Relaxed surfaces of AgSc31Se32S16 (P-1)

Miller indices refer to the conventional cell with roughly a = 13.1 Å, b = 13.2 Å, c = 13.0 Å, alpha = 98.8°, beta = 107.9°, gamma = 60.1°. A slab's termination, or an adsorbate's site, needn't be the most stable one. Unless it was free, the lattice is the bulk crystal's, which may come from another functional.

A (21-2) slab (2 Ag, 32 S, 62 Sc and 64 Se atoms), relaxed in r2SCAN with the first 80 atoms held:
160
Lattice="15.3516 0 0 -0.0894 22.8342 0 0 0 23.2555" pbc="T T F"
Se 5.706 9.505 10.228
Sc 3.775 11.404 10.168
Se 5.705 13.299 10.234
Se 5.793 1.803 10.345
Se 9.466 1.807 10.337
Se 13.384 1.864 10.27
Sc 7.617 3.853 10.336
Sc 15.296 3.851 10.336
S 5.822 5.667 10.298
S 13.522 5.694 10.302
Sc 7.589 7.537 10.324
Sc 15.293 7.545 10.32
Se 1.807 9.517 10.3
Sc 7.589 11.402 10.338
Sc 15.265 11.402 10.338
Se 1.794 13.293 10.303
S 5.801 17.109 10.307
S 13.459 17.119 10.304
Sc 7.561 18.951 10.34
Sc 15.233 18.953 10.34
Se 13.295 20.924 10.27
Se 5.712 20.997 10.339
Se 9.385 21.001 10.331
Ag 7.544 22.819 10.338
Sc 11.374 22.816 10.297
Sc 15.22 22.819 10.338
Se 1.883 1.88 10.406
S 1.719 5.685 10.372
S 9.377 5.695 10.368
Se 9.472 9.505 10.441
Se 13.383 9.511 10.372
Se 9.471 13.299 10.448
Se 13.371 13.287 10.376
Sc 7.588 15.267 10.351
Sc 15.236 15.259 10.355
S 1.655 17.11 10.374
S 9.356 17.136 10.377
Se 1.794 20.94 10.405
Sc 3.715 22.822 10.379
Sc 11.402 11.4 10.508
Se 3.733 11.4 12.748
Sc 13.317 1.824 12.945
Sc 5.608 9.558 12.893
Sc 5.605 13.248 12.9
S 15.165 15.317 12.925
Se 3.737 18.977 12.944
Sc 13.198 20.916 12.939
S 11.472 22.795 12.923
S 14.996 22.792 12.927
Se 3.813 3.793 12.962
Se 7.605 3.829 13.019
Se 11.437 3.823 12.951
Se 15.249 3.801 13.007
Sc 1.848 5.664 12.982
Sc 5.682 5.69 12.987
Sc 9.516 5.715 12.991
Sc 13.357 5.69 12.987
Se 3.758 7.55 12.955
Se 7.55 7.586 13.012
Se 11.466 7.578 12.967
Se 15.278 7.556 13.022
Sc 13.398 9.555 13.029
S 7.376 11.403 12.991
S 11.629 11.422 13.046
Sc 13.428 13.297 13.034
Se 3.716 15.232 12.953
Se 7.537 15.237 13.029
Se 11.43 15.221 12.964
Sc 1.749 17.069 12.984
Sc 5.637 17.107 12.987
Sc 9.525 17.144 12.99
Sc 13.313 17.107 12.987
S 11.46 18.896 13.048
Se 7.558 18.982 13.02
Se 15.195 18.992 13.01
S 3.898 22.811 12.982
Sc 5.755 1.821 13.081
S 15.154 11.418 13.05
Sc 5.669 20.966 13.073
Se 7.541 22.814 13.226
Se 7.963 22.828 6.821
Se 3.678 7.508 7.286
Se 3.65 15.275 7.329
Se 11.342 18.969 7.323
Se 11.417 3.874 7.353
Se 11.408 7.542 7.389
Se 11.352 15.291 7.381
Se 3.678 18.969 7.41
S 3.653 3.915 7.53
Se 15.334 3.84 7.611
Se 7.626 3.854 7.63
Se 7.644 7.527 7.619
S 3.495 11.376 7.641
Se 7.62 15.268 7.631
Se 15.249 15.285 7.617
Se -0.068 18.977 7.628
Se 7.578 18.951 7.636
Sc 9.641 1.787 7.662
S 0.001 7.46 7.745
Sc 1.787 9.547 7.743
S 0.087 11.377 7.744
Sc 1.804 13.203 7.741
Sc 9.553 21.037 7.656
S 0.277 0.019 7.751
Sc 2 1.847 7.843
Sc 5.462 5.623 7.839
Sc 13.262 5.74 7.839
S 7.895 11.403 7.765
Se 11.423 11.407 7.825
Sc 5.493 17.102 7.839
Sc 13.172 17.128 7.836
Sc 1.881 21.029 7.832
S 11.289 22.829 7.843
S 3.688 0.014 7.86
Sc 1.914 5.689 7.873
Sc 9.606 5.694 7.864
Sc 9.573 9.558 7.856
Sc 9.571 13.247 7.861
Sc 1.882 17.116 7.867
Sc 9.556 17.131 7.866
Sc 7.766 11.398 15.441
Sc -0.01 22.806 15.394
Sc 11.274 22.805 15.446
Sc 3.712 3.865 15.531
Sc 11.373 3.862 15.526
S 2.001 5.691 15.515
S 9.674 5.696 15.514
Sc 3.722 7.49 15.517
Sc 11.396 7.492 15.53
Sc 0.132 11.396 15.504
Sc 11.409 11.409 15.535
Sc 3.684 15.29 15.514
Sc 11.369 15.304 15.528
S 1.929 17.063 15.502
S 9.641 17.099 15.507
Sc 3.625 18.913 15.511
Sc 11.347 18.92 15.504
Sc 3.595 22.807 15.484
S 5.429 5.693 15.589
S 13.098 5.673 15.586
S 5.365 17.109 15.588
S 13.075 17.112 15.593
Se 13.335 1.813 15.652
Se 5.61 9.599 15.706
Se 5.602 13.203 15.706
Se 13.382 13.272 15.745
Se 13.254 20.969 15.654
Sc 7.671 22.798 15.749
Se 5.625 1.839 15.804
Se 13.375 9.552 15.754
Ag 3.779 11.396 15.849
Se 5.535 20.939 15.797
Se 1.886 1.817 15.921
Se 1.8 20.957 15.913
Se 9.594 9.565 15.957
Se 9.584 13.237 15.981
Se 9.63 1.818 16.126
Se 1.991 9.614 16.11
Se 1.984 13.17 16.137
Se 9.55 20.945 16.09

A (010) slab (1 Ag, 16 S, 31 Sc and 32 Se atoms), relaxed in r2SCAN with the first 24 atoms held:
80
Lattice="13.0591 0 0 -4.0855 12.4558 0 0 0 24.4047" pbc="T T F"
Se 1.148 1.438 11.246
Se 7.669 1.497 11.245
Sc -0.957 3.076 11.189
Sc 5.559 3.136 11.249
Se 3.369 4.644 11.234
Se 9.905 4.705 11.167
Se -1.014 7.69 11.171
Se 5.517 7.749 11.24
Sc 3.353 9.291 11.192
Sc 9.852 9.324 11.199
Se 1.222 10.908 11.228
Se 7.747 10.963 11.246
Se 4.332 1.558 13.172
Se 10.869 1.571 13.161
Se 0.072 4.614 13.197
Sc 4.44 6.171 13.206
Sc 10.961 6.192 13.217
Se 2.257 7.762 13.191
Se 8.788 7.761 13.183
Se -1.976 10.817 13.188
Se 4.53 10.823 13.169
Sc 2.391 12.423 13.215
Sc 8.94 12.424 13.214
S 6.484 4.611 13.268
Se 1.04 1.556 7.381
Se 7.611 1.596 7.403
Se 3.488 4.538 7.388
Se 9.971 4.659 7.444
Se -1.08 7.74 7.442
Se 5.411 7.862 7.384
Se 1.279 10.815 7.399
Se 7.857 10.842 7.382
Sc 3.344 9.311 7.738
Sc 5.556 3.103 7.77
Sc -0.933 3.172 7.764
Sc 9.828 9.226 7.768
S 10.992 1.677 9.34
Sc 2.323 2.964 9.267
Sc 8.789 3.088 9.278
Sc 4.447 6.204 9.277
Ag 10.976 6.2 9.292
Sc 0.106 9.312 9.27
Sc 6.576 9.432 9.267
S -2.098 10.72 9.346
Sc 2.401 12.433 9.287
Sc 8.935 12.427 9.262
S 4.498 1.614 9.399
Se 0.305 4.608 9.42
S 6.603 4.583 9.398
S 2.296 7.827 9.361
Se 8.591 7.791 9.424
S 4.407 10.804 9.363
S 7.562 1.449 15.028
S 9.87 4.702 15.008
S -1.037 7.658 15.043
S 5.504 7.653 15.039
S 1.312 10.949 15.04
S 7.843 10.953 15.041
S 1.034 1.442 15.055
Sc 5.444 3.073 15.121
Sc 11.989 3.073 15.128
S 3.343 4.714 15.056
Sc 7.663 6.143 15.079
Sc 1.164 6.191 15.146
Sc 3.405 9.306 15.13
Sc 9.926 9.302 15.135
Sc -0.852 12.443 15.143
Sc 5.653 12.421 15.11
Sc 10.928 6.177 16.647
Sc 2.373 12.449 16.642
Sc 4.43 6.187 16.663
Sc 8.921 12.42 16.661
S 4.473 1.42 16.836
Se 10.934 1.451 16.996
Se -0.058 4.705 17.019
Se 6.49 4.679 17.004
Se 2.369 7.684 17.016
Se 8.86 7.657 16.979
Se -2.065 10.937 17.007
Se 4.442 10.948 16.994
